Relaxed structures from a DFT study of a Si dangling bond (backed by three N) near the interface of Si3N4 on the polar faces of Al0.25Ga0.75N

They can include metastable forms and reference structures, such as a clean host or a free molecule. Learned potentials proposed many of the starting structures, and made any amorphous part.

A reaction's end (Al20Ga55H23N146Si50), relaxed in r2SCAN:
294
Lattice="11.4786 0 0 -0.4415 11.4701 0 -0.3003 -0.2072 23.7841" pbc="T T T"
H 7.273 10.32 0.019
N 10.194 1.203 0.475
N 0.04 6.634 0.542
N 9.171 4.41 0.68
N 6.988 1.983 0.78
N 3.829 2.718 0.835
N 0.746 3.525 0.84
N 6.088 5.029 0.766
N 2.124 8.901 0.836
N 10.561 9.683 0.817
N 4.301 11.083 0.778
N 1.634 0.419 0.942
N 3.099 5.808 0.942
N 8.301 7.373 0.918
N 5.242 8.045 0.906
N 7.466 10.426 1.004
Ga 8.739 2.5 1.241
Ga 10.138 7.86 1.329
Al 9.248 10.971 1.31
Ga 6.534 0.281 1.421
Ga 3.357 0.897 1.436
Al 0.402 1.681 1.353
Ga 5.686 3.191 1.396
Ga 10.948 4.875 1.399
Ga 7.833 5.575 1.444
Al 4.762 6.272 1.446
Ga 1.79 7.052 1.372
Al 0.838 10.19 1.408
Ga 2.576 4.101 1.455
Ga 6.984 8.635 1.539
Ga 3.9 9.333 1.492
N 8.789 2.517 3.25
N 9.227 10.94 3.228
N 0.357 1.757 3.269
N 10.963 4.848 3.31
N 10.102 7.845 3.289
N 0.86 10.078 3.319
N 6.526 0.209 3.368
N 3.49 0.957 3.382
N 5.661 3.324 3.354
N 2.575 4.059 3.402
N 7.824 5.55 3.366
N 4.824 6.331 3.368
N 1.735 7.115 3.369
N 6.947 8.616 3.447
N 3.896 9.323 3.417
Ga 1.683 0.447 3.917
Ga 10.096 1.244 3.939
Ga 6.997 2.016 3.929
Ga 9.201 4.288 3.949
Al 3.042 5.832 3.922
Ga 10.546 9.652 3.926
Ga 3.902 2.756 3.985
Ga 0.804 3.52 3.963
Al 6.086 5.059 3.971
Ga -0.033 6.612 3.988
Ga 8.331 7.345 3.973
Al 5.215 8.081 4.011
Al 2.136 8.859 3.993
Ga 7.455 10.437 3.966
Ga 4.343 11.146 4.031
N 3 5.846 5.847
N 1.694 0.462 5.889
N 10.097 1.229 5.891
N 6.988 1.96 5.9
N 3.896 2.752 5.927
N 0.776 3.546 5.918
N 9.253 4.302 5.899
N 6.107 5.045 5.856
N -0.03 6.561 5.939
N 8.336 7.362 5.91
N 5.192 8.132 5.891
N 2.165 8.855 5.894
N 10.537 9.654 5.878
N 7.423 10.458 5.918
N 4.37 11.131 5.983
Al 6.548 0.215 6.53
Ga 8.762 2.501 6.511
Ga 5.67 3.261 6.532
Ga 2.571 4.053 6.52
Al 10.983 4.804 6.519
Ga 7.874 5.56 6.495
Ga 4.775 6.322 6.516
Al 1.723 7.098 6.489
Ga 10.114 7.876 6.528
Ga 6.978 8.646 6.502
Al 3.894 9.368 6.522
Ga 0.832 10.147 6.547
Ga 9.212 10.918 6.54
Ga 3.454 0.966 6.561
Ga 0.386 1.739 6.555
N 6.539 0.218 8.434
N 10.995 4.793 8.415
N 7.829 5.555 8.431
N 1.73 7.099 8.377
N 6.947 8.628 8.447
N 3.925 9.331 8.412
N 3.425 1.003 8.523
N 0.42 1.7 8.525
N 8.76 2.504 8.453
N 5.634 3.286 8.49
N 2.615 4.008 8.481
N 4.831 6.317 8.475
N 10.108 7.913 8.47
N 0.849 10.192 8.52
N 9.214 10.916 8.492
Ga 9.202 4.314 9.027
Ga -0.035 6.607 9.021
Ga 8.317 7.362 9.014
Al 5.225 8.093 9.029
Ga 10.09 1.237 9.107
Ga 6.983 2 9.092
Al 3.902 2.758 9.101
Ga 0.845 3.517 9.126
Al 6.11 5.034 9.05
Ga 3.024 5.817 9.087
Ga 2.157 8.86 9.112
Ga 7.43 10.41 9.084
Ga 4.312 11.136 9.065
Al 1.721 0.454 9.166
Ga 10.562 9.695 9.188
N 6.132 5.003 10.944
N -0.011 6.649 10.941
N 8.347 7.383 10.922
N 5.214 8.09 10.916
N 3.907 2.765 11
N 9.2 4.316 10.95
N 2.969 5.844 11.034
N 7.433 10.413 11.047
N 4.267 11.052 11.006
N 1.69 0.454 11.09
N 10.071 1.296 11.052
N 7.042 1.984 11.064
N 0.823 3.493 11.124
N 2.184 8.809 11.08
N 10.561 9.756 11.208
Ga 10.979 4.871 11.512
Ga 6.468 0.171 11.592
Al 0.355 1.706 11.649
Al 8.79 2.581 11.577
Ga 5.672 3.232 11.633
Ga 7.865 5.622 11.583
Ga 4.787 6.275 11.555
Ga 10.102 7.902 11.601
Ga 6.987 8.598 11.563
Al 3.932 9.271 11.607
Ga 3.477 0.97 11.71
Al 1.674 7.074 11.674
Ga 2.606 4.058 11.774
Ga 9.134 11.027 11.755
Ga 0.946 10.119 11.868
H 0.233 1.498 13.226
H 3.71 1.124 13.287
N 6.098 0.02 13.425
N 8.953 2.947 13.384
N 10.819 5.207 13.432
N 8.088 5.768 13.498
N 5.011 6.115 13.454
N 1.401 7.155 13.546
N 9.996 7.819 13.495
N 6.983 8.281 13.45
N 2.951 4.28 13.646
N 4.062 8.699 13.558
N 5.573 3.151 13.733
N 9.024 -0.001 13.805
N 1.574 9.833 13.816
H 6.545 3.408 13.95
H 0.004 4.536 13.856
Si 9.181 4.571 13.914
Si 8.399 7.415 14.007
Si 5.491 7.623 14.045
H 4.264 9.634 13.952
Si -0.206 6.846 14.115
Si 4.543 4.665 14.207
H 0.469 2.627 14.285
Si 2.386 8.347 14.315
H 9.322 10.971 14.355
Si 5.61 1.353 14.455
Si 6.959 11.191 14.489
Si 8.849 1.725 14.564
N 0.572 3.374 14.985
N 7.268 1.394 15.15
Si 2.179 3.903 15.111
Si 0.89 10.597 15.113
N 1.52 0.797 15.381
N 10.664 10.64 15.538
N 9.305 4.355 15.572
N 3.361 2.733 15.703
N 8.462 7.861 15.715
N 4.656 0.464 15.768
N 10.103 1.838 15.77
N 5.689 7.653 15.759
N 6.585 10.181 15.79
N 4.646 4.848 15.941
N -0.386 6.804 15.87
Si 10.659 3.45 16.021
N 2.805 8.046 16.005
Si -0.104 0.8 16.141
Si 3.017 1.173 16.144
H 9.123 5.131 16.19
N 1.925 5.259 16.234
H 7.309 4.034 16.309
H 6.761 4.532 16.29
Si 7.034 8.593 16.299
Si 4.367 7.927 16.749
Si 4.503 3.351 16.845
Si 9.8 7.589 16.752
N 1.279 10.015 16.755
Si 5.263 10.866 16.779
H 6.385 2.073 16.945
Si 0.486 5.755 17.006
Si 3.405 5.405 17.056
Si -0.37 10.194 17.159
N 4.241 9.575 17.388
N 11.086 4.2 17.476
Si 2.506 9.162 17.457
N 5.647 2.356 17.594
H 6.784 6.104 17.739
N 2.583 1.352 17.792
N 10.291 8.916 17.802
N -0.15 0.312 17.867
N 9.392 6.432 17.942
N 6.843 0.126 18.036
N 4.034 6.705 17.956
N 7.081 8.773 18.013
N 3.457 4.012 18.056
H 2.022 0.616 18.193
N 0.599 6.747 18.446
H 8.734 2.136 18.516
Si 7.922 6.002 18.662
Si 7.363 10.365 18.74
Si 2.651 2.732 18.798
Si 10.056 3.885 18.904
Si 5.897 1.276 19.015
N 9.635 2.205 18.983
N 8.342 4.43 19.19
Si 10.56 6.513 19.228
N 2.101 8.849 19.195
Si 10.354 0.684 19.281
N 8.97 10.673 19.367
Si 10.102 9.298 19.503
Si 6.497 8.127 19.577
Si 4.264 6.28 19.676
N 4.966 -0.063 19.816
N 1.279 3.025 19.829
Si 1.598 7.269 19.799
N 10.917 4.978 19.935
N 3.795 2.308 19.986
N 5.415 4.905 20.015
N 2.556 5.86 20.135
N 7.496 6.868 20.118
N 4.888 7.924 20.127
N 6.388 2.478 20.232
N 9.896 7.771 20.176
N 6.631 9.757 20.178
Si 7.101 4.045 20.293
N 2.132 0.319 20.371
Si 1.71 10.064 20.441
Si 1.113 4.654 20.472
N -0.036 9.889 20.459
Si 4.883 3.375 20.612
Si 3.763 0.746 20.655
Si 4.774 9.738 20.662
Si 1.117 1.596 20.916
N 10.978 0.935 21.004
H -0.395 10.703 20.975
Si 8.693 7.38 21.332
N 0.7 7.371 21.421
H 0.158 8.235 21.38
N 3.13 9.877 21.537
Si 7.255 10.1 21.776
N 8.357 0.29 22.017
N 7.343 4.323 22.033
N 0.767 4.831 22.186
N 9.542 6.034 22.223
N 8.208 8.758 22.182
N 4.065 0.945 22.334
N 4.502 3.651 22.27
N 5.524 10.149 22.266
H 7.553 0.835 22.35
Si 9.799 1.26 22.376
N 1.661 2.298 22.4
N 10.102 3.039 22.38
H 5.468 6.144 22.393
Si -0.166 6.245 22.506
Si 8.952 4.408 22.689
Si 5.76 4.754 22.796
Si 4.043 10.83 22.813
Si 3.417 2.416 22.899
Si 0.364 3.352 22.9
H 1.9 8.673 23.599
H 10.206 9.453 23.576
H 7.944 7.324 23.691
H 4.971 7.898 23.669

A reaction's end (Al20Ga55H23N146Si50), relaxed in r2SCAN:
294
Lattice="11.4786 0 0 -0.4415 11.4701 0 -0.3003 -0.2072 23.7841" pbc="T T T"
H 7.275 10.318 0.026
N 10.197 1.201 0.483
N 0.043 6.632 0.55
N 9.173 4.409 0.688
N 6.99 1.981 0.788
N 3.832 2.716 0.843
N 0.749 3.523 0.847
N 6.09 5.028 0.774
N 2.127 8.899 0.844
N 10.563 9.682 0.825
N 4.304 11.081 0.786
N 3.102 5.806 0.95
N 8.304 7.372 0.925
N 5.244 8.043 0.914
N 1.636 0.418 0.95
N 7.468 10.424 1.012
Ga 8.741 2.498 1.249
Ga 10.141 7.859 1.337
Al 9.25 10.969 1.318
Ga 6.537 0.279 1.429
Ga 3.359 0.895 1.444
Al 0.405 1.679 1.361
Ga 5.689 3.189 1.404
Ga 10.951 4.873 1.407
Ga 1.793 7.05 1.379
Al 0.84 10.189 1.416
Ga 2.579 4.099 1.463
Ga 7.835 5.573 1.452
Al 4.764 6.27 1.454
Ga 6.987 8.633 1.547
Ga 3.902 9.331 1.5
N 9.229 10.938 3.236
N 0.36 1.755 3.276
N 8.791 2.515 3.257
N 10.966 4.846 3.318
N 10.104 7.843 3.296
N 0.863 10.076 3.327
N 6.529 0.207 3.376
N 3.492 0.955 3.389
N 5.664 3.322 3.362
N 2.578 4.057 3.41
N 7.826 5.548 3.374
N 4.826 6.329 3.376
N 1.738 7.113 3.376
N 3.899 9.321 3.425
N 6.949 8.614 3.455
Ga 1.686 0.445 3.924
Ga 10.099 1.242 3.947
Ga 6.999 2.014 3.937
Al 3.044 5.83 3.929
Ga 10.549 9.65 3.934
Ga 3.904 2.754 3.993
Ga 0.806 3.518 3.971
Ga 9.203 4.287 3.957
Al 6.089 5.057 3.979
Ga -0.031 6.61 3.996
Ga 8.334 7.343 3.981
Al 5.218 8.079 4.019
Al 2.139 8.857 4.001
Ga 7.457 10.435 3.974
Ga 4.346 11.144 4.039
N 1.697 0.46 5.897
N 10.1 1.227 5.899
N 6.991 1.958 5.908
N 3.899 2.751 5.935
N 0.778 3.544 5.926
N 9.255 4.3 5.907
N 6.11 5.043 5.864
N 3.002 5.844 5.855
N -0.027 6.559 5.947
N 8.339 7.36 5.917
N 5.195 8.13 5.898
N 2.168 8.853 5.902
N 10.539 9.652 5.885
N 7.425 10.456 5.926
N 4.373 11.129 5.99
Al 6.551 0.213 6.538
Ga 8.765 2.499 6.519
Ga 5.673 3.259 6.54
Ga 2.573 4.051 6.528
Al 10.986 4.802 6.527
Ga 7.877 5.558 6.503
Ga 4.778 6.32 6.524
Al 1.725 7.096 6.496
Ga 10.116 7.874 6.536
Ga 6.98 8.644 6.51
Al 3.897 9.366 6.53
Ga 9.214 10.916 6.548
Ga 3.457 0.964 6.568
Ga 0.388 1.737 6.562
Ga 0.835 10.145 6.555
N 6.542 0.216 8.442
N 10.997 4.791 8.423
N 7.832 5.553 8.439
N 1.733 7.097 8.385
N 3.927 9.329 8.42
N 3.427 1.001 8.531
N 0.422 1.698 8.533
N 8.762 2.502 8.461
N 5.636 3.284 8.498
N 2.617 4.006 8.489
N 4.833 6.316 8.483
N 10.111 7.912 8.477
N 6.95 8.626 8.454
N 0.851 10.19 8.527
N 9.216 10.914 8.5
Ga 9.205 4.312 9.035
Ga -0.033 6.605 9.028
Ga 8.32 7.36 9.021
Al 5.227 8.091 9.036
Ga 10.092 1.235 9.115
Ga 6.986 1.998 9.1
Al 3.904 2.756 9.109
Ga 0.848 3.515 9.134
Al 6.112 5.032 9.058
Ga 3.026 5.815 9.095
Ga 2.159 8.858 9.119
Ga 7.432 10.408 9.092
Ga 4.315 11.134 9.073
Al 1.723 0.452 9.174
Ga 10.564 9.693 9.196
N -0.009 6.647 10.949
N 8.349 7.381 10.93
N 5.216 8.088 10.923
N 3.91 2.763 11.008
N 9.203 4.313 10.958
N 6.135 5.001 10.952
N 2.971 5.842 11.042
N 4.27 11.05 11.014
N 1.693 0.452 11.097
N 10.074 1.294 11.059
N 7.045 1.982 11.072
N 0.825 3.491 11.132
N 2.186 8.807 11.087
N 7.435 10.411 11.054
N 10.564 9.754 11.216
Ga 10.981 4.869 11.519
Ga 6.47 0.169 11.6
Al 8.793 2.579 11.585
Ga 5.675 3.23 11.64
Ga 7.867 5.62 11.59
Ga 4.789 6.273 11.563
Ga 10.105 7.9 11.609
Ga 6.989 8.595 11.571
Al 3.935 9.269 11.614
Ga 3.48 0.968 11.718
Al 0.358 1.704 11.657
Al 1.677 7.072 11.682
Ga 2.609 4.056 11.782
Ga 9.136 11.025 11.763
Ga 0.949 10.117 11.875
H 0.236 1.496 13.234
H 3.714 1.123 13.295
N 6.1 0.018 13.433
N 8.955 2.945 13.392
N 10.822 5.205 13.44
N 8.09 5.766 13.505
N 5.013 6.113 13.462
N 9.999 7.817 13.503
N 6.985 8.279 13.458
N 1.403 7.153 13.554
N 4.064 8.697 13.565
N 5.575 3.149 13.741
N 2.953 4.278 13.654
N 9.027 -0.003 13.812
N 1.576 9.831 13.824
H 0.006 4.534 13.864
Si 9.183 4.569 13.921
H 6.547 3.405 13.957
Si 8.402 7.413 14.015
H 4.266 9.632 13.96
Si -0.204 6.844 14.123
Si 5.493 7.621 14.053
Si 4.546 4.663 14.214
H 0.471 2.625 14.293
Si 2.388 8.345 14.323
H 9.324 10.969 14.363
Si 5.612 1.35 14.463
Si 6.962 11.189 14.497
Si 8.851 1.723 14.572
N 0.574 3.372 14.993
Si 2.181 3.901 15.119
Si 0.892 10.595 15.12
N 7.27 1.392 15.157
N 1.522 0.795 15.389
N 10.666 10.639 15.546
N 9.307 4.353 15.579
N 3.363 2.731 15.71
N 8.464 7.859 15.723
N 4.658 0.461 15.776
N 10.104 1.836 15.778
N 5.691 7.651 15.767
N 6.588 10.179 15.798
N 4.649 4.845 15.948
N -0.383 6.802 15.877
Si 10.661 3.448 16.029
N 2.808 8.044 16.013
Si -0.102 0.798 16.149
Si 3.019 1.171 16.152
H 9.126 5.13 16.198
N 1.928 5.257 16.242
H 7.312 4.034 16.32
H 6.765 4.533 16.307
Si 7.036 8.591 16.307
Si 9.803 7.588 16.759
Si 4.369 7.925 16.757
N 1.281 10.014 16.762
Si 5.265 10.864 16.787
Si 4.505 3.348 16.853
H 6.387 2.07 16.953
Si 0.488 5.753 17.014
Si 3.407 5.403 17.064
Si -0.368 10.193 17.167
N 4.244 9.573 17.395
N 11.088 4.198 17.483
Si 2.508 9.16 17.465
N 5.648 2.353 17.602
H 6.787 6.102 17.748
N 2.585 1.35 17.8
N 10.294 8.914 17.809
N -0.148 0.311 17.875
N 9.395 6.431 17.95
N 6.845 0.124 18.044
N 4.037 6.703 17.963
N 7.083 8.771 18.021
N 3.46 4.01 18.064
H 2.024 0.614 18.201
H 8.738 2.134 18.521
N 0.602 6.746 18.454
Si 7.925 6.001 18.67
Si 7.366 10.363 18.748
Si 2.654 2.73 18.806
Si 10.059 3.884 18.912
Si 5.9 1.274 19.022
N 9.638 2.204 18.991
N 8.345 4.428 19.198
Si 10.563 6.511 19.236
N 2.104 8.848 19.203
Si 10.357 0.683 19.289
N 8.972 10.671 19.375
Si 10.105 9.296 19.511
Si 6.5 8.125 19.585
Si 4.266 6.278 19.684
N 4.968 -0.065 19.823
N 1.282 3.023 19.837
Si 1.6 7.267 19.807
N 10.92 4.976 19.943
N 3.797 2.306 19.993
N 5.418 4.903 20.023
N 2.558 5.859 20.143
N 7.499 6.866 20.126
N 4.891 7.922 20.135
N 6.39 2.476 20.239
N 9.899 7.769 20.184
N 6.634 9.755 20.186
Si 7.104 4.042 20.301
N 2.134 0.317 20.379
Si 1.713 10.062 20.449
Si 1.116 4.652 20.48
N -0.033 9.887 20.467
Si 4.886 3.373 20.62
Si 3.765 0.744 20.663
Si 4.776 9.736 20.67
Si 1.119 1.594 20.924
N 10.98 0.933 21.012
H -0.393 10.701 20.983
Si 8.695 7.379 21.34
N 0.702 7.369 21.429
H 0.161 8.233 21.387
N 3.133 9.875 21.545
Si 7.257 10.098 21.783
N 8.36 0.288 22.025
N 7.346 4.321 22.041
N 0.77 4.829 22.194
N 9.545 6.032 22.231
N 8.211 8.756 22.19
N 4.067 0.943 22.341
N 4.504 3.65 22.277
N 5.527 10.147 22.274
H 7.556 0.833 22.359
Si 9.802 1.258 22.384
N 1.663 2.296 22.408
N 10.104 3.037 22.388
H 5.47 6.142 22.4
Si -0.164 6.243 22.513
Si 8.955 4.406 22.697
Si 5.763 4.752 22.804
Si 4.046 10.828 22.821
Si 3.42 2.414 22.907
Si 0.366 3.35 22.908
H 1.903 8.671 23.606
H 10.208 9.451 23.584
H 7.946 7.322 23.699
H 4.974 7.896 23.677

A reaction's end (Al20Ga55H23N146Si50), relaxed in r2SCAN:
294
Lattice="11.4786 0 0 -0.4415 11.4701 0 -0.3003 -0.2072 23.7841" pbc="T T T"
H 7.269 10.332 0.014
N 10.199 1.198 0.482
N 0.039 6.631 0.539
N 9.178 4.406 0.684
N 6.995 1.98 0.782
N 3.841 2.716 0.834
N 0.751 3.516 0.849
N 6.089 5.027 0.77
N 2.126 8.897 0.836
N 10.562 9.681 0.815
N 4.309 11.078 0.772
N 1.638 0.416 0.945
N 3.102 5.804 0.946
N 8.305 7.37 0.911
N 5.243 8.041 0.905
N 7.469 10.422 0.999
Ga 8.745 2.496 1.245
Ga 10.139 7.857 1.328
Al 9.249 10.967 1.311
Ga 6.538 0.278 1.423
Ga 3.363 0.893 1.432
Al 0.406 1.675 1.36
Ga 5.694 3.188 1.4
Ga 10.954 4.872 1.402
Ga 7.837 5.573 1.442
Al 4.763 6.27 1.45
Ga 1.791 7.048 1.371
Al 0.84 10.187 1.409
Ga 2.583 4.095 1.456
Ga 6.988 8.632 1.535
Ga 3.903 9.331 1.49
N 9.227 10.936 3.229
N 0.358 1.752 3.274
N 8.791 2.514 3.253
N 10.965 4.845 3.313
N 10.102 7.842 3.288
N 0.861 10.075 3.32
N 6.528 0.206 3.369
N 3.492 0.954 3.38
N 5.664 3.32 3.357
N 2.577 4.055 3.403
N 7.825 5.547 3.365
N 4.825 6.329 3.371
N 1.735 7.111 3.368
N 6.948 8.613 3.444
N 3.897 9.32 3.416
Ga 1.686 0.443 3.917
Ga 10.097 1.24 3.942
Ga 6.998 2.013 3.932
Al 3.042 5.828 3.922
Ga 10.547 9.648 3.927
Ga 3.904 2.753 3.986
Ga 0.806 3.517 3.965
Ga 9.202 4.286 3.951
Al 6.088 5.057 3.973
Ga -0.033 6.609 3.99
Ga 8.332 7.343 3.973
Al 5.217 8.079 4.011
Al 2.137 8.855 3.993
Ga 7.455 10.433 3.966
Ga 4.344 11.143 4.031
N 2.998 5.843 5.848
N 1.693 0.46 5.89
N 10.095 1.227 5.894
N 6.987 1.957 5.902
N 3.895 2.75 5.928
N 0.774 3.544 5.919
N 9.251 4.3 5.901
N 6.106 5.043 5.857
N -0.032 6.558 5.941
N 8.334 7.36 5.91
N 5.191 8.13 5.89
N 2.164 8.852 5.894
N 10.534 9.651 5.878
N 7.421 10.455 5.919
N 4.369 11.129 5.983
Al 6.547 0.213 6.531
Ga 8.761 2.499 6.513
Ga 5.669 3.259 6.534
Ga 2.569 4.051 6.522
Al 10.981 4.801 6.521
Ga 7.872 5.558 6.498
Ga 4.774 6.32 6.516
Al 1.72 7.095 6.49
Ga 10.111 7.873 6.53
Ga 6.976 8.643 6.504
Al 3.893 9.365 6.522
Ga 0.83 10.145 6.546
Ga 9.209 10.915 6.542
Ga 3.453 0.964 6.561
Ga 0.384 1.737 6.556
N 6.536 0.217 8.436
N 10.99 4.79 8.417
N 7.825 5.554 8.434
N 1.724 7.096 8.379
N 6.944 8.626 8.448
N 3.921 9.329 8.411
N 3.421 1.002 8.523
N 0.415 1.7 8.526
N 8.756 2.503 8.455
N 5.63 3.285 8.492
N 2.61 4.006 8.483
N 4.827 6.316 8.475
N 10.103 7.911 8.472
N 0.844 10.191 8.518
N 9.209 10.914 8.493
Ga 9.198 4.312 9.031
Ga -0.042 6.603 9.024
Ga 8.312 7.36 9.017
Al 5.221 8.091 9.029
Ga 10.085 1.236 9.109
Ga 6.979 2 9.094
Al 3.897 2.757 9.103
Ga 0.84 3.516 9.132
Al 6.105 5.034 9.053
Ga 3.02 5.815 9.088
Ga 2.152 8.858 9.109
Ga 7.425 10.408 9.087
Ga 4.307 11.135 9.064
Al 1.716 0.454 9.165
Ga 10.557 9.693 9.188
N 6.124 5.004 10.949
N -0.023 6.642 10.945
N 8.338 7.381 10.927
N 5.209 8.087 10.916
N 3.901 2.765 11.002
N 9.192 4.313 10.954
N 2.963 5.843 11.035
N 4.259 11.052 11.004
N 1.683 0.455 11.085
N 10.065 1.296 11.053
N 7.037 1.986 11.066
N 0.815 3.494 11.132
N 2.177 8.809 11.075
N 7.425 10.413 11.05
N 10.553 9.755 11.206
Ga 10.965 4.867 11.527
Ga 6.458 0.174 11.589
Al 8.785 2.58 11.583
Ga 5.665 3.233 11.636
Ga 7.858 5.62 11.587
Ga 4.779 6.275 11.561
Ga 10.094 7.901 11.602
Ga 6.979 8.597 11.569
Al 3.926 9.271 11.601
Ga 3.469 0.969 11.711
Al 0.35 1.704 11.651
Al 1.665 7.073 11.666
Ga 2.602 4.058 11.778
Ga 9.127 11.027 11.756
Ga 0.938 10.122 11.862
H 0.228 1.488 13.227
H 3.688 1.123 13.287
N 6.084 0.035 13.42
N 8.951 2.944 13.391
N 10.793 5.204 13.453
N 8.071 5.764 13.504
N 4.997 6.117 13.463
N 1.386 7.161 13.532
N 9.985 7.818 13.495
N 6.975 8.279 13.46
N 4.055 8.704 13.549
N 5.567 3.156 13.742
N 2.946 4.276 13.652
N 9.016 0.001 13.805
N 1.56 9.844 13.802
H -0.019 4.535 13.873
Si 9.152 4.565 13.939
H 4.255 9.638 13.945
H 6.54 3.41 13.953
Si 8.392 7.409 14.011
Si -0.216 6.846 14.111
Si 5.481 7.624 14.052
Si 4.54 4.668 14.224
H 0.421 2.629 14.284
Si 2.37 8.358 14.292
H 9.31 10.97 14.357
Si 5.606 1.361 14.46
Si 6.947 11.2 14.478
Si 8.841 1.724 14.573
N 0.535 3.372 14.986
Si 2.153 3.887 15.102
Si 0.89 10.606 15.108
N 7.26 1.397 15.151
N 1.52 0.806 15.383
N 10.664 10.645 15.537
N 9.212 4.32 15.608
N 3.36 2.747 15.71
N 8.459 7.845 15.722
N 4.655 0.475 15.776
N 10.088 1.829 15.786
N 5.678 7.659 15.774
N 6.567 10.186 15.769
N -0.386 6.799 15.862
Si 10.618 3.449 16.036
N 4.679 4.864 15.966
N 2.777 8.066 15.971
Si -0.104 0.802 16.148
Si 3.019 1.183 16.146
H 9.044 5.111 16.214
N 1.913 5.246 16.206
Si 7.038 8.614 16.286
Si 4.317 7.93 16.718
N 1.281 10.022 16.75
Si 9.81 7.584 16.754
Si 5.261 10.866 16.779
H 6.413 2.099 16.932
Si 4.515 3.366 16.85
Si 0.488 5.753 16.998
Si 3.37 5.398 17.051
Si -0.367 10.191 17.154
N 4.235 9.569 17.379
N -0.383 4.192 17.477
H 7.159 5.625 17.5
Si 2.495 9.162 17.463
N 5.681 2.389 17.588
N 2.586 1.35 17.794
N 10.302 8.912 17.802
N -0.135 0.302 17.871
H 6.274 6.574 17.926
N 6.854 0.135 18.031
N 9.477 6.413 17.951
N 3.843 6.743 17.959
N 7.143 8.823 17.987
N 3.451 4.013 18.057
H 2.025 0.611 18.19
H 5.74 7.017 18.226
N 0.648 6.752 18.432
H 8.787 2.143 18.552
Si 8.05 5.892 18.654
Si 7.384 10.382 18.743
Si 2.66 2.725 18.801
Si 5.91 1.284 19.008
N 9.698 2.186 19
Si 10.147 3.853 18.951
Si 10.627 6.518 19.241
N 2.105 8.86 19.202
Si 10.39 0.663 19.298
N 8.457 4.384 19.305
N 8.99 10.671 19.386
Si 6.511 8.101 19.5
Si 10.116 9.292 19.507
Si 4.243 6.279 19.683
N 4.985 -0.066 19.809
N 1.302 3.019 19.849
Si 1.627 7.268 19.794
N 10.996 4.986 19.942
N 3.826 2.301 19.968
N 5.425 4.91 19.985
N 7.521 6.832 20.03
N 4.901 7.921 20.114
N 6.408 2.481 20.231
N 2.57 5.853 20.18
N 9.917 7.763 20.175
N 6.643 9.732 20.161
Si 7.141 4.03 20.321
N 2.15 0.32 20.375
Si 1.722 10.065 20.45
Si 1.164 4.654 20.506
N -0.024 9.885 20.469
Si 4.901 3.383 20.596
Si 3.785 0.742 20.651
Si 4.796 9.721 20.653
Si 1.136 1.588 20.932
N 11.004 0.92 21.025
H -0.388 10.69 20.995
Si 8.693 7.344 21.296
N 0.712 7.363 21.416
H 0.171 8.227 21.376
N 3.146 9.873 21.536
Si 7.263 10.064 21.76
N 8.38 0.254 22.024
N 7.345 4.32 22.052
N 0.788 4.825 22.212
N 9.552 6.012 22.204
N 8.191 8.703 22.161
N 4.087 0.943 22.329
N 4.511 3.653 22.257
N 5.539 10.138 22.26
H 7.578 0.786 22.384
Si 9.813 1.243 22.383
N 1.678 2.294 22.412
N 10.113 3.028 22.382
H 5.473 6.14 22.388
Si -0.159 6.236 22.502
Si 8.963 4.397 22.693
Si 5.762 4.752 22.803
Si 4.059 10.824 22.805
Si 3.435 2.413 22.897
Si 0.374 3.343 22.911
H 1.902 8.671 23.598
H 10.215 9.449 23.575
H 7.95 7.327 23.683
H 4.973 7.892 23.668
